Relaxed surfaces of PNi2Be2 (P3m1)

Miller indices refer to the conventional cell with roughly a = 3.6 Å, c = 8.9 Å. A slab's termination, or an adsorbate's site, needn't be the most stable one. Unless it was free, the lattice is the bulk crystal's, which may come from another functional.

A (0001) slab (8 Be, 8 Ni and 4 P atoms), relaxed in r2SCAN with the first 9 atoms held:
20
Lattice="3.6395 0 0 -1.8198 3.1519 0 0 0 30.3803" pbc="T T F"
Be 1.82 1.051 11.558
P 0 2.101 12.935
Ni 1.82 1.051 13.726
Be 0 0 14.478
P 1.82 1.051 15.902
Ni 0 0 16.741
Be 0 2.101 17.427
Ni 1.82 1.051 18.201
Be 0 0 19.03
P 1.82 1.051 7.035
Ni 0 0 7.793
Be 0 2.101 8.488
Ni 1.82 1.051 9.294
Be 0 0 10.068
Ni 0 2.101 10.736
Ni 0 2.101 19.683
Be 1.82 1.051 20.359
P 0 2.101 21.951
Ni 1.82 1.051 22.499
Be 0 0 22.68
